Relaxed structures from a DFT study of a vacancy of W in free-standing monolayer WSe2 (2H) under 2% biaxial tension

They can include metastable forms and reference structures, such as a clean host or a free molecule. Learned potentials proposed many of the starting structures, and made any amorphous part.

A slab (Se72W35, charge -1, net moment 1 μB), relaxed in HSE06:
107
Lattice="20.1177 0 0 -10.0589 17.4225 0 0 0 19" pbc="T T F"
Se 13.414 1.933 7.843
Se -0.027 2.109 7.847
Se 1.683 4.911 7.847
Se -1.691 4.96 7.829
Se 0 7.788 7.848
Se 3.359 7.767 7.85
Se 5.018 10.637 7.85
Se 3.325 13.532 7.845
Se 6.656 13.5 7.845
Se 1.654 16.445 7.848
Se 4.952 16.416 7.824
Se 8.237 16.352 7.787
Se 3.278 1.896 7.935
Se 6.689 1.93 7.868
Se 10.054 1.935 7.858
Se 16.815 1.905 7.857
Se 5.025 4.821 7.862
Se 8.379 4.834 7.861
Se 11.736 4.838 7.857
Se 15.092 4.838 7.852
Se 6.708 7.738 7.858
Se 10.059 7.739 7.86
Se 13.41 7.742 7.86
Se -3.361 7.772 7.854
Se -5.018 10.64 7.857
Se 8.384 10.644 7.862
Se 11.736 10.645 7.865
Se -1.675 10.657 7.854
Se 1.672 10.656 7.851
Se -6.667 13.524 7.876
Se -3.335 13.538 7.861
Se -0.004 13.546 7.853
Se 10.074 13.574 7.88
Se -4.972 16.426 7.868
Se -1.667 16.447 7.86
Se -8.33 16.438 7.956
W -1.636 3.034 9.434
W 5.014 2.89 9.511
W 8.377 2.898 9.499
W 11.741 2.898 9.49
W 15.103 2.89 9.473
W 1.634 3.035 9.538
W -3.367 5.845 9.493
W 3.367 5.844 9.49
W 6.7 5.802 9.496
W 10.059 5.803 9.496
W 13.417 5.803 9.493
W 0 5.871 9.489
W -5.031 8.715 9.499
W -1.678 8.732 9.495
W 1.678 8.732 9.493
W 5.03 8.715 9.493
W 8.383 8.707 9.497
W 11.735 8.707 9.499
W -6.684 11.584 9.503
W -3.343 11.608 9.501
W 0 11.618 9.496
W 3.343 11.608 9.493
W 6.684 11.584 9.496
W 10.059 11.618 9.501
W -8.32 14.486 9.534
W -4.985 14.497 9.514
W -1.665 14.509 9.501
W 1.665 14.509 9.492
W 4.986 14.496 9.482
W 8.319 14.488 9.468
W -6.652 17.304 9.534
W 6.653 17.306 9.458
W -3.322 17.417 9.508
W 0 17.419 9.495
W 3.322 17.417 9.482
Se 16.842 1.902 11.049
Se 8.329 16.441 11.043
Se 3.298 1.908 11.124
Se 6.701 1.935 11.144
Se 10.064 1.936 11.131
Se 13.43 1.932 11.119
Se 0.026 2.1 11.116
Se 5.023 4.836 11.134
Se 8.381 4.837 11.132
Se 11.74 4.833 11.128
Se 15.095 4.82 11.123
Se -1.68 4.906 11.131
Se 1.689 4.955 11.15
Se 6.706 7.739 11.133
Se 10.058 7.737 11.135
Se 13.411 7.735 11.135
Se -3.357 7.764 11.138
Se 0 7.783 11.137
Se 3.359 7.768 11.134
Se -5.016 10.635 11.146
Se 5.017 10.638 11.139
Se 8.38 10.644 11.135
Se 11.734 10.643 11.138
Se -1.67 10.653 11.141
Se 1.674 10.654 11.137
Se -3.324 13.532 11.15
Se 0.004 13.546 11.14
Se 3.334 13.538 11.134
Se 6.665 13.524 11.124
Se 10.045 13.574 11.122
Se -1.653 16.446 11.143
Se 1.667 16.448 11.131
Se 4.973 16.429 11.124
Se -6.654 13.5 11.154
Se -8.231 16.352 11.213
Se -4.95 16.418 11.17

A slab (Se72W35, charge -1, net moment 3 μB), relaxed in HSE06:
107
Lattice="20.1177 0 0 -10.0589 17.4225 0 0 0 19" pbc="T T F"
Se -6.68 13.533 7.843
Se 6.641 13.488 7.848
Se -5.001 16.441 7.844
Se 4.965 16.41 7.849
Se 3.345 1.945 7.878
Se 6.715 1.938 7.866
Se 10.074 1.935 7.862
Se 13.442 1.926 7.862
Se 16.86 1.882 7.909
Se 0.038 2.073 7.877
Se 5.039 4.848 7.863
Se 8.395 4.836 7.863
Se 11.753 4.83 7.865
Se 15.113 4.819 7.863
Se -1.669 4.918 7.851
Se 1.698 4.925 7.852
Se 6.712 7.739 7.863
Se 10.068 7.734 7.862
Se 13.421 7.731 7.862
Se -3.354 7.764 7.86
Se 0.001 7.782 7.856
Se 3.358 7.769 7.855
Se -5.027 10.644 7.858
Se 5.009 10.629 7.854
Se 8.38 10.633 7.861
Se 11.739 10.638 7.865
Se -1.682 10.658 7.857
Se 1.664 10.654 7.857
Se -3.35 13.55 7.863
Se -0.012 13.55 7.856
Se 3.319 13.53 7.854
Se 10.048 13.552 7.874
Se 8.279 16.349 7.867
Se 1.658 16.446 7.859
Se -1.673 16.454 7.858
Se -8.416 16.474 7.994
W 5.038 2.913 9.501
W 8.398 2.901 9.5
W 11.758 2.892 9.5
W 15.129 2.88 9.499
W -1.581 3.011 9.5
W 1.7 3.021 9.503
W -3.354 5.836 9.5
W 6.717 5.806 9.501
W 10.072 5.8 9.5
W 13.434 5.794 9.5
W 0.007 5.868 9.501
W 3.375 5.855 9.501
W -5.03 8.716 9.5
W -1.677 8.734 9.5
W 1.678 8.731 9.5
W 5.028 8.712 9.5
W 8.389 8.702 9.5
W 11.745 8.699 9.5
W -6.695 11.608 9.499
W -3.354 11.614 9.5
W -0.011 11.621 9.5
W 3.336 11.604 9.499
W 6.676 11.573 9.499
W 10.055 11.603 9.499
W 8.293 14.44 9.497
W -8.333 14.453 9.499
W -5.025 14.516 9.5
W -1.676 14.521 9.5
W 1.657 14.508 9.499
W 4.981 14.482 9.498
W 6.661 17.286 9.497
W -6.625 17.413 9.501
W -3.341 17.416 9.501
W -0.004 17.421 9.5
W 3.328 17.409 9.499
Se -8.417 16.474 11.006
Se 3.346 1.945 11.125
Se 6.715 1.938 11.135
Se 10.074 1.934 11.138
Se 13.443 1.926 11.136
Se 16.86 1.88 11.089
Se 0.039 2.079 11.132
Se 5.04 4.849 11.139
Se 8.395 4.836 11.138
Se 11.753 4.829 11.135
Se 15.112 4.818 11.136
Se 6.713 7.74 11.137
Se 10.068 7.734 11.137
Se 13.421 7.731 11.138
Se -3.354 7.764 11.14
Se 0.001 7.783 11.145
Se 3.358 7.77 11.146
Se -5.027 10.644 11.141
Se 5.01 10.63 11.145
Se 8.38 10.634 11.137
Se 11.738 10.639 11.134
Se -1.682 10.659 11.143
Se 1.664 10.655 11.142
Se -3.35 13.55 11.137
Se 3.32 13.531 11.144
Se 6.642 13.49 11.148
Se -0.012 13.55 11.143
Se 10.047 13.553 11.122
Se 1.659 16.446 11.139
Se 4.966 16.41 11.148
Se 8.283 16.353 11.121
Se -1.672 16.454 11.142
Se -1.67 4.917 11.15
Se 1.698 4.927 11.151
Se -6.68 13.533 11.156
Se -5.001 16.441 11.157

A slab (Se72W35, charge -1, net moment 5 μB), relaxed in HSE06:
107
Lattice="20.1177 0 0 -10.0589 17.4225 0 0 0 19" pbc="T T F"
Se -1.676 4.889 7.842
Se 1.676 4.889 7.842
Se -6.663 13.526 7.842
Se 6.663 13.526 7.842
Se -4.987 16.429 7.842
Se 4.986 16.429 7.842
Se 3.336 1.926 7.88
Se 6.706 1.933 7.864
Se 10.059 1.936 7.862
Se 13.412 1.933 7.864
Se 16.782 1.926 7.879
Se 5.027 4.841 7.864
Se 8.382 4.839 7.863
Se 11.736 4.839 7.863
Se 15.091 4.841 7.864
Se 6.706 7.743 7.862
Se 10.059 7.744 7.863
Se 13.411 7.743 7.862
Se -3.354 7.755 7.859
Se 0 7.763 7.861
Se 3.354 7.755 7.859
Se -5.02 10.64 7.859
Se -1.673 10.649 7.858
Se 1.672 10.649 7.858
Se 5.019 10.64 7.859
Se 8.38 10.649 7.864
Se 11.737 10.649 7.864
Se -3.336 13.541 7.861
Se 0 13.546 7.858
Se 3.335 13.541 7.861
Se 10.059 13.571 7.879
Se -1.666 16.449 7.859
Se 1.665 16.449 7.859
Se 0 1.946 7.955
Se -8.373 16.449 7.955
Se 8.373 16.449 7.954
W 10.059 -0.002 9.5
W 5.028 2.903 9.5
W 8.383 2.902 9.5
W 11.735 2.902 9.5
W 15.09 2.902 9.5
W -1.689 2.997 9.5
W 1.689 2.997 9.5
W -3.352 5.829 9.5
W 0 5.833 9.5
W 3.352 5.829 9.5
W 6.705 5.809 9.5
W 10.059 5.807 9.5
W 13.413 5.809 9.5
W -5.028 8.712 9.5
W -1.679 8.723 9.5
W 1.678 8.723 9.5
W 5.028 8.712 9.5
W 8.38 8.711 9.5
W 11.737 8.711 9.5
W -6.687 11.605 9.5
W -3.344 11.607 9.5
W 0 11.615 9.5
W 3.344 11.607 9.5
W 6.687 11.605 9.5
W 10.058 11.617 9.5
W -8.308 14.461 9.5
W -5.007 14.506 9.5
W -1.666 14.514 9.5
W 1.665 14.514 9.5
W 5.007 14.505 9.5
W 8.308 14.461 9.5
W -6.618 17.387 9.5
W -3.335 17.411 9.5
W 3.335 17.411 9.5
W 6.618 17.386 9.499
Se 0 1.946 11.046
Se -8.374 16.45 11.045
Se 8.373 16.449 11.046
Se 3.336 1.926 11.121
Se 6.706 1.933 11.136
Se 10.059 1.936 11.138
Se 13.412 1.933 11.135
Se 16.782 1.926 11.12
Se 5.027 4.841 11.136
Se 8.382 4.839 11.136
Se 11.736 4.839 11.136
Se 15.091 4.841 11.135
Se 6.706 7.743 11.138
Se 10.059 7.744 11.136
Se 13.411 7.743 11.138
Se -3.354 7.755 11.141
Se 0 7.763 11.139
Se 3.354 7.755 11.141
Se -5.02 10.64 11.141
Se -1.673 10.649 11.142
Se 1.672 10.649 11.142
Se 5.019 10.64 11.141
Se 8.38 10.649 11.135
Se 11.737 10.649 11.135
Se -3.336 13.541 11.139
Se 0 13.546 11.142
Se 3.336 13.541 11.139
Se 10.058 13.57 11.121
Se -1.665 16.449 11.141
Se 1.665 16.449 11.141
Se -1.676 4.889 11.158
Se 1.676 4.889 11.158
Se -6.663 13.526 11.158
Se 6.662 13.526 11.157
Se -4.986 16.429 11.158
Se 4.987 16.429 11.157

A slab (Se72W35, charge -1, net moment 1 μB), relaxed in HSE06:
107
Lattice="20.1177 0 0 -10.0589 17.4225 0 0 0 19" pbc="T T F"
Se 1.688 4.931 7.847
Se -6.632 13.502 7.831
Se 6.634 13.495 7.845
Se -4.95 16.415 7.832
Se 3.304 1.923 7.902
Se 6.703 1.934 7.865
Se 10.063 1.936 7.864
Se 13.421 1.932 7.866
Se 16.81 1.909 7.89
Se 0.018 2.079 7.877
Se 5.03 4.836 7.864
Se 8.385 4.837 7.866
Se 11.74 4.836 7.864
Se 15.096 4.832 7.866
Se -1.681 4.907 7.858
Se 6.71 7.74 7.862
Se 10.062 7.741 7.865
Se 13.413 7.738 7.863
Se -3.354 7.76 7.857
Se -0.001 7.778 7.857
Se 3.358 7.765 7.859
Se -5.015 10.632 7.859
Se -1.67 10.649 7.857
Se 5.014 10.632 7.858
Se 8.386 10.647 7.862
Se 11.735 10.649 7.864
Se 1.67 10.65 7.857
Se -3.321 13.532 7.859
Se 0.001 13.544 7.857
Se 3.323 13.534 7.856
Se 10.046 13.598 7.899
Se -1.656 16.45 7.86
Se 1.662 16.446 7.857
Se 4.968 16.424 7.857
Se 8.267 16.367 7.871
Se -8.338 16.429 7.996
W 5.025 2.902 9.502
W 8.384 2.899 9.502
W 11.741 2.901 9.502
W 15.104 2.894 9.502
W -1.654 2.995 9.504
W 1.631 3.038 9.503
W -3.362 5.842 9.502
W 3.369 5.845 9.501
W 6.706 5.807 9.501
W 10.063 5.804 9.501
W 13.416 5.803 9.502
W 0.006 5.864 9.502
W -5.026 8.709 9.501
W -1.678 8.728 9.502
W 1.677 8.729 9.501
W 5.031 8.711 9.501
W 8.383 8.711 9.501
W 11.74 8.712 9.501
W -6.684 11.595 9.5
W -3.339 11.604 9.501
W 0 11.615 9.501
W 3.338 11.606 9.501
W 6.683 11.583 9.5
W 10.059 11.619 9.5
W -8.252 14.444 9.498
W -4.987 14.494 9.5
W -1.66 14.512 9.501
W 1.662 14.511 9.501
W 4.985 14.484 9.501
W 8.245 14.491 9.499
W -6.576 17.346 9.5
W -3.325 17.413 9.501
W 0.004 17.42 9.502
W 3.319 17.412 9.502
W 6.639 17.356 9.502
Se -8.34 16.431 10.998
Se 3.305 1.922 11.101
Se 6.703 1.934 11.138
Se 10.063 1.936 11.14
Se 13.421 1.932 11.138
Se 16.809 1.909 11.115
Se 0.018 2.083 11.134
Se 5.031 4.836 11.139
Se 8.385 4.837 11.137
Se 11.74 4.837 11.139
Se 15.095 4.833 11.138
Se -1.681 4.909 11.148
Se 6.71 7.741 11.139
Se 10.062 7.742 11.137
Se 13.413 7.739 11.139
Se -3.354 7.761 11.146
Se -0.001 7.779 11.146
Se 3.359 7.766 11.144
Se -5.016 10.633 11.142
Se -1.671 10.65 11.145
Se 5.014 10.632 11.143
Se 8.387 10.648 11.138
Se 11.735 10.65 11.137
Se 1.671 10.651 11.146
Se -3.322 13.533 11.143
Se 0.001 13.544 11.145
Se 3.323 13.533 11.146
Se 10.047 13.599 11.099
Se -1.657 16.449 11.143
Se 1.662 16.446 11.146
Se 4.969 16.423 11.146
Se 8.269 16.367 11.128
Se 1.689 4.932 11.157
Se -6.633 13.503 11.168
Se 6.635 13.495 11.155
Se -4.951 16.414 11.169

A slab (Se72W35, charge -2), relaxed in r2SCAN+rVV10:
107
Lattice="20.191 0 0 -10.0955 17.4859 0 0 0 19" pbc="T T F"
Se 1.686 4.956 7.837
Se -4.957 16.465 7.835
Se 3.262 1.881 7.922
Se 6.704 1.933 7.861
Se 10.089 1.939 7.862
Se 13.459 1.937 7.862
Se 16.85 1.93 7.876
Se 0.004 2.09 7.862
Se 5.027 4.836 7.861
Se 8.4 4.848 7.864
Se 15.142 4.85 7.866
Se -1.694 4.913 7.867
Se 11.772 4.852 7.862
Se -3.369 7.788 7.853
Se -0.004 7.808 7.853
Se 3.368 7.797 7.858
Se 6.725 7.764 7.862
Se 10.09 7.766 7.861
Se 13.456 7.767 7.862
Se -5.033 10.671 7.852
Se -1.674 10.688 7.856
Se 1.683 10.695 7.855
Se 5.038 10.683 7.854
Se 8.408 10.684 7.86
Se 11.773 10.685 7.864
Se -6.684 13.558 7.863
Se -3.332 13.575 7.852
Se 0.01 13.593 7.855
Se 3.356 13.593 7.856
Se 6.704 13.576 7.862
Se 10.097 13.625 7.872
Se -8.276 16.437 7.853
Se -1.656 16.501 7.857
Se 1.678 16.505 7.855
Se 5.016 16.502 7.864
Se 8.386 16.498 7.904
W 5.012 2.892 9.5
W 8.396 2.901 9.501
W 11.774 2.909 9.502
W 15.145 2.9 9.504
W -1.703 2.976 9.505
W 1.573 3.059 9.499
W 6.712 5.818 9.501
W 10.088 5.822 9.501
W 13.456 5.824 9.502
W -3.38 5.866 9.502
W 0.008 5.889 9.502
W 3.371 5.865 9.501
W -5.045 8.742 9.501
W 8.408 8.739 9.501
W 11.774 8.739 9.501
W -1.686 8.759 9.501
W 1.68 8.765 9.501
W 5.046 8.752 9.501
W -6.704 11.622 9.5
W -3.351 11.643 9.501
W 6.711 11.633 9.502
W 0.006 11.658 9.501
W 3.359 11.656 9.502
W 10.086 11.664 9.501
W -8.367 14.52 9.499
W -4.989 14.545 9.499
W -1.662 14.556 9.501
W 1.681 14.564 9.502
W 5.022 14.554 9.504
W 8.364 14.582 9.505
W -6.657 17.316 9.497
W 6.716 17.437 9.507
W -3.329 17.47 9.5
W 0.009 17.477 9.501
W 3.336 17.478 9.503
Se 3.261 1.88 11.075
Se 6.703 1.933 11.139
Se 10.087 1.939 11.141
Se 13.457 1.937 11.144
Se 16.849 1.932 11.135
Se 0.003 2.092 11.143
Se 5.027 4.835 11.139
Se 8.4 4.848 11.138
Se -1.694 4.916 11.139
Se 11.772 4.853 11.142
Se 15.141 4.852 11.14
Se -0.004 7.809 11.15
Se 3.368 7.797 11.145
Se 6.725 7.764 11.14
Se 10.09 7.766 11.141
Se 13.456 7.768 11.141
Se -5.033 10.672 11.149
Se -1.674 10.689 11.147
Se 1.683 10.694 11.148
Se 5.038 10.682 11.149
Se 8.409 10.683 11.143
Se 11.773 10.685 11.138
Se -6.684 13.559 11.135
Se -3.333 13.575 11.148
Se 0.009 13.593 11.148
Se 3.355 13.592 11.149
Se 6.703 13.574 11.145
Se 10.1 13.624 11.13
Se -8.283 16.442 11.136
Se -1.658 16.501 11.144
Se 1.676 16.504 11.15
Se 5.013 16.5 11.146
Se 8.372 16.488 11.123
Se 1.687 4.955 11.165
Se -3.369 7.789 11.15
Se -4.959 16.466 11.163

A slab (Se72W35, charge -2, net moment 2 μB), relaxed in r2SCAN+rVV10:
107
Lattice="20.191 0 0 -10.0955 17.4859 0 0 0 19" pbc="T T F"
Se -6.668 13.554 7.848
Se -8.284 16.44 7.844
Se -4.975 16.484 7.847
Se 3.311 1.914 7.893
Se 6.722 1.941 7.861
Se 10.097 1.944 7.863
Se 13.472 1.941 7.866
Se 16.882 1.91 7.905
Se 0.001 2.066 7.881
Se 15.151 4.848 7.866
Se -1.691 4.93 7.856
Se 1.69 4.932 7.854
Se 5.041 4.851 7.862
Se 8.411 4.856 7.863
Se 11.781 4.855 7.865
Se -3.367 7.791 7.857
Se 0 7.804 7.856
Se 3.367 7.792 7.856
Se 6.731 7.771 7.863
Se 10.096 7.774 7.863
Se 13.46 7.77 7.863
Se -5.03 10.673 7.854
Se -1.675 10.689 7.855
Se 1.677 10.69 7.856
Se 5.032 10.674 7.856
Se 8.415 10.695 7.862
Se 11.776 10.694 7.861
Se -3.335 13.583 7.852
Se 0.001 13.593 7.855
Se 3.338 13.584 7.856
Se 6.67 13.557 7.855
Se 10.093 13.66 7.893
Se -1.662 16.506 7.855
Se 1.666 16.506 7.857
Se 4.983 16.486 7.857
Se 8.311 16.453 7.885
W 5.032 2.905 9.5
W 8.409 2.911 9.501
W 11.783 2.911 9.504
W 15.159 2.905 9.507
W -1.636 3.016 9.511
W 1.638 3.015 9.503
W 6.726 5.826 9.502
W 10.096 5.829 9.502
W 13.466 5.826 9.504
W -3.377 5.867 9.505
W 0 5.885 9.505
W 3.377 5.867 9.502
W -5.044 8.746 9.503
W 5.044 8.746 9.502
W 8.413 8.748 9.502
W 11.779 8.748 9.502
W -1.682 8.761 9.503
W 1.683 8.76 9.503
W -6.703 11.628 9.5
W -3.35 11.649 9.501
W 3.351 11.649 9.503
W 6.703 11.628 9.503
W 0 11.658 9.502
W 10.096 11.675 9.501
W -4.999 14.544 9.498
W 5 14.544 9.505
W -8.305 14.56 9.493
W -1.667 14.563 9.501
W 1.668 14.563 9.503
W 8.306 14.559 9.504
W -6.667 17.396 9.492
W 6.668 17.396 9.513
W -3.326 17.477 9.5
W 0 17.481 9.502
W 3.327 17.477 9.505
Se 3.312 1.909 11.104
Se 6.72 1.94 11.14
Se 10.095 1.944 11.142
Se 13.469 1.941 11.145
Se 16.879 1.913 11.115
Se 0 2.082 11.147
Se 5.041 4.849 11.141
Se 8.411 4.856 11.14
Se 11.78 4.856 11.142
Se 15.15 4.851 11.145
Se -3.367 7.793 11.15
Se 3.368 7.792 11.149
Se 6.732 7.771 11.141
Se 10.096 7.774 11.141
Se 13.46 7.772 11.142
Se -5.031 10.675 11.148
Se -1.677 10.69 11.149
Se 1.677 10.69 11.149
Se 5.032 10.674 11.15
Se 8.417 10.695 11.141
Se 11.776 10.696 11.14
Se -6.672 13.558 11.146
Se -3.338 13.584 11.148
Se 0 13.593 11.149
Se 10.099 13.662 11.106
Se 8.292 16.445 11.15
Se -8.315 16.457 11.11
Se -4.982 16.485 11.147
Se -1.665 16.506 11.148
Se 1.663 16.506 11.15
Se -1.691 4.936 11.156
Se 1.692 4.932 11.154
Se 0.001 7.806 11.151
Se 3.336 13.583 11.152
Se 6.671 13.555 11.154
Se 4.976 16.483 11.156

A slab (Se72W35, charge -2, net moment 4 μB), relaxed in r2SCAN+rVV10:
107
Lattice="20.191 0 0 -10.0955 17.4859 0 0 0 19" pbc="T T F"
Se -6.689 13.569 7.838
Se 6.684 13.563 7.837
Se -5.023 16.486 7.842
Se 5.021 16.485 7.845
Se 3.311 1.925 7.888
Se 6.715 1.933 7.864
Se 10.095 1.937 7.86
Se 13.476 1.933 7.862
Se 16.881 1.92 7.886
Se 0.002 2.055 7.868
Se 5.037 4.849 7.861
Se 8.409 4.847 7.861
Se 11.783 4.847 7.861
Se 15.155 4.848 7.861
Se -1.686 4.924 7.852
Se 1.686 4.925 7.852
Se -3.366 7.792 7.854
Se -0.001 7.807 7.853
Se 3.365 7.793 7.854
Se 6.728 7.763 7.859
Se 10.096 7.763 7.861
Se 13.463 7.763 7.859
Se -5.039 10.678 7.854
Se -1.679 10.695 7.853
Se 1.677 10.694 7.853
Se 5.036 10.676 7.854
Se 8.41 10.678 7.86
Se 11.781 10.68 7.86
Se -3.351 13.591 7.857
Se -0.002 13.599 7.853
Se 3.347 13.59 7.856
Se 10.094 13.611 7.878
Se -8.426 16.482 7.934
Se -1.678 16.509 7.856
Se 1.676 16.508 7.856
Se 8.411 16.468 7.914
W 5.027 2.904 9.501
W 8.407 2.903 9.5
W 11.784 2.903 9.5
W 15.165 2.901 9.5
W -1.649 3.006 9.501
W 1.651 3.011 9.505
W 6.724 5.821 9.5
W 10.096 5.818 9.499
W 13.468 5.82 9.499
W -3.371 5.866 9.5
W 0 5.883 9.501
W 3.372 5.867 9.5
W -5.046 8.745 9.499
W 5.045 8.744 9.499
W 8.409 8.735 9.499
W 11.781 8.735 9.499
W -1.683 8.765 9.499
W 1.682 8.764 9.499
W -6.711 11.642 9.499
W 6.71 11.637 9.499
W 10.094 11.649 9.499
W -3.357 11.651 9.499
W -0.001 11.662 9.499
W 3.355 11.651 9.499
W -8.335 14.506 9.5
W 5.026 14.549 9.498
W 8.331 14.509 9.497
W -5.03 14.553 9.5
W -1.675 14.567 9.499
W 1.672 14.566 9.499
W -6.677 17.429 9.502
W 6.685 17.424 9.498
W -3.358 17.468 9.5
W -0.001 17.479 9.499
W 3.355 17.469 9.499
Se 3.313 1.925 11.117
Se 6.716 1.933 11.137
Se 10.096 1.937 11.139
Se 13.476 1.932 11.137
Se 16.881 1.918 11.114
Se 0.005 2.068 11.149
Se 8.409 4.848 11.138
Se 11.783 4.847 11.137
Se 15.154 4.848 11.138
Se -1.686 4.925 11.15
Se 5.038 4.851 11.139
Se -3.366 7.793 11.145
Se -0.001 7.808 11.146
Se 3.365 7.794 11.145
Se 6.728 7.764 11.139
Se 10.096 7.763 11.137
Se 13.463 7.763 11.139
Se -5.038 10.678 11.144
Se -1.679 10.695 11.145
Se 1.677 10.695 11.145
Se 5.036 10.677 11.144
Se 8.41 10.678 11.138
Se 11.781 10.68 11.137
Se -3.35 13.59 11.142
Se -0.001 13.599 11.144
Se 3.348 13.59 11.142
Se 10.091 13.611 11.119
Se -8.432 16.486 11.061
Se -1.677 16.508 11.143
Se 1.676 16.507 11.142
Se 8.416 16.472 11.078
Se 1.688 4.929 11.151
Se -6.689 13.568 11.163
Se 6.686 13.564 11.159
Se -5.022 16.485 11.158
Se 5.022 16.485 11.155

A slab (Se72W35, charge -2), relaxed in r2SCAN+rVV10:
107
Lattice="20.191 0 0 -10.0955 17.4859 0 0 0 19" pbc="T T F"
Se 3.398 2.007 7.832
Se -1.669 4.94 7.841
Se 3.367 7.806 7.846
Se 5.019 10.667 7.846
Se 10.056 13.539 7.832
Se -6.742 13.598 7.832
Se -5.051 16.526 7.832
Se 4.983 16.461 7.842
Se 6.751 1.944 7.87
Se 10.12 1.937 7.859
Se 13.506 1.926 7.86
Se 16.949 1.872 7.918
Se 0.062 2.09 7.887
Se 11.807 4.84 7.864
Se 15.181 4.826 7.86
Se 1.713 4.944 7.856
Se 5.068 4.884 7.86
Se 8.434 4.853 7.857
Se -3.364 7.794 7.858
Se 0.001 7.816 7.851
Se 6.736 7.769 7.861
Se 10.11 7.755 7.857
Se 13.478 7.753 7.858
Se -5.05 10.689 7.851
Se -1.696 10.705 7.852
Se 1.662 10.698 7.856
Se 8.4 10.655 7.86
Se 11.788 10.668 7.87
Se 6.67 13.53 7.857
Se -3.392 13.616 7.873
Se -0.023 13.603 7.852
Se 3.327 13.577 7.852
Se 8.316 16.388 7.887
Se -1.686 16.516 7.851
Se 1.664 16.502 7.859
Se -8.691 16.675 8.331
W 3.501 0.114 9.5
W 5.062 2.941 9.5
W 8.443 2.914 9.499
W 11.813 2.894 9.499
W 15.199 2.882 9.5
W -1.558 3.037 9.501
W 1.78 3.019 9.5
W 6.753 5.831 9.499
W 10.117 5.817 9.499
W 13.496 5.809 9.499
W -3.358 5.856 9.5
W 0.007 5.895 9.5
W 3.389 5.896 9.5
W 5.039 8.748 9.499
W 8.422 8.723 9.499
W 11.793 8.717 9.499
W -5.047 8.753 9.499
W -1.682 8.774 9.499
W 1.683 8.767 9.499
W 3.344 11.645 9.499
W 6.685 11.603 9.5
W 10.08 11.632 9.5
W -6.71 11.666 9.499
W -3.378 11.658 9.499
W -0.021 11.67 9.499
W 8.371 14.435 9.501
W 11.748 14.397 9.5
W 4.994 14.533 9.5
W -5.093 14.598 9.499
W -1.689 14.583 9.499
W 1.656 14.556 9.499
W 6.687 17.317 9.501
W -3.362 17.464 9.499
W -0.008 17.48 9.499
W 3.345 17.466 9.5
Se -8.689 16.675 10.672
Se 6.751 1.944 11.128
Se 10.12 1.937 11.14
Se 13.506 1.926 11.139
Se 16.948 1.872 11.083
Se 0.062 2.09 11.114
Se 11.807 4.841 11.135
Se 15.18 4.827 11.139
Se 1.713 4.945 11.143
Se 5.068 4.884 11.139
Se 8.434 4.853 11.141
Se -3.364 7.795 11.14
Se 0.001 7.817 11.147
Se 6.736 7.769 11.138
Se 10.11 7.755 11.141
Se 13.478 7.754 11.14
Se -5.05 10.689 11.147
Se -1.697 10.705 11.146
Se 1.661 10.698 11.143
Se 8.4 10.655 11.139
Se 11.788 10.668 11.128
Se 6.67 13.53 11.144
Se -3.391 13.615 11.125
Se -0.024 13.603 11.146
Se 3.327 13.577 11.147
Se 8.317 16.388 11.114
Se -1.686 16.515 11.147
Se 1.663 16.502 11.14
Se 3.399 2.008 11.168
Se -1.669 4.941 11.159
Se 3.367 7.806 11.152
Se 5.019 10.667 11.152
Se 10.057 13.539 11.168
Se -6.741 13.598 11.167
Se -5.051 16.525 11.168
Se 4.982 16.461 11.159

A slab (Se72W35, charge -2, net moment 2 μB), relaxed in HSE06:
107
Lattice="20.1177 0 0 -10.0589 17.4225 0 0 0 19" pbc="T T F"
Se -6.639 13.501 7.85
Se -4.953 16.421 7.85
Se 3.299 1.906 7.898
Se 6.698 1.934 7.864
Se 10.06 1.937 7.864
Se 13.422 1.933 7.865
Se 16.823 1.902 7.905
Se 0.002 2.082 7.878
Se 5.024 4.834 7.864
Se 8.381 4.838 7.865
Se 11.738 4.838 7.865
Se 15.095 4.832 7.865
Se -1.685 4.922 7.854
Se 1.686 4.923 7.853
Se 6.707 7.742 7.865
Se 10.059 7.744 7.865
Se 13.411 7.742 7.864
Se -3.355 7.765 7.857
Se 0 7.78 7.856
Se 3.355 7.766 7.857
Se -5.012 10.634 7.856
Se 5.011 10.634 7.857
Se -1.67 10.651 7.856
Se 1.67 10.651 7.857
Se 8.384 10.654 7.864
Se 11.733 10.654 7.864
Se -3.322 13.532 7.854
Se 0 13.543 7.856
Se 3.321 13.532 7.856
Se 6.638 13.5 7.853
Se 10.057 13.61 7.897
Se -8.243 16.374 7.853
Se -1.656 16.446 7.856
Se 1.657 16.445 7.857
Se 4.955 16.421 7.854
Se 8.257 16.379 7.876
W 5.016 2.896 9.499
W 8.379 2.901 9.5
W 11.739 2.901 9.5
W 15.103 2.895 9.502
W -1.632 3.018 9.505
W 1.636 3.018 9.501
W -3.366 5.848 9.501
W 3.367 5.849 9.5
W 6.702 5.805 9.5
W 10.059 5.807 9.5
W 13.417 5.805 9.501
W 0 5.87 9.502
W -5.026 8.714 9.5
W -1.676 8.731 9.501
W 1.676 8.73 9.501
W 5.025 8.713 9.501
W 8.382 8.715 9.5
W 11.736 8.715 9.5
W -6.677 11.584 9.499
W -3.337 11.606 9.5
W 0 11.615 9.5
W 3.337 11.605 9.501
W 6.677 11.582 9.501
W 10.059 11.63 9.499
W -8.267 14.498 9.494
W -4.977 14.489 9.498
W -1.661 14.509 9.5
W 1.66 14.509 9.5
W 4.976 14.487 9.501
W 8.265 14.496 9.501
W -6.631 17.33 9.495
W 6.631 17.326 9.505
W -3.312 17.413 9.499
W 0 17.418 9.5
W 3.312 17.413 9.501
Se 3.3 1.903 11.098
Se 6.697 1.934 11.135
Se 10.059 1.937 11.136
Se 13.421 1.933 11.137
Se 16.82 1.904 11.103
Se 0 2.095 11.139
Se 5.024 4.833 11.136
Se 8.381 4.838 11.136
Se 11.738 4.838 11.136
Se 15.095 4.833 11.137
Se 1.687 4.924 11.149
Se 6.707 7.742 11.136
Se 10.059 7.745 11.136
Se 13.411 7.743 11.136
Se -3.356 7.766 11.144
Se 0 7.781 11.146
Se 3.356 7.766 11.144
Se -5.012 10.635 11.144
Se 5.012 10.633 11.144
Se -1.67 10.652 11.144
Se 1.67 10.651 11.144
Se 8.385 10.655 11.136
Se 11.733 10.655 11.135
Se -6.642 13.505 11.145
Se -3.323 13.533 11.144
Se -0.001 13.543 11.144
Se 3.321 13.532 11.146
Se 6.639 13.5 11.149
Se 10.061 13.612 11.099
Se -8.267 16.387 11.112
Se -4.957 16.422 11.146
Se -1.657 16.446 11.143
Se 1.656 16.445 11.144
Se 4.951 16.42 11.15
Se 8.245 16.375 11.14
Se -1.686 4.925 11.15
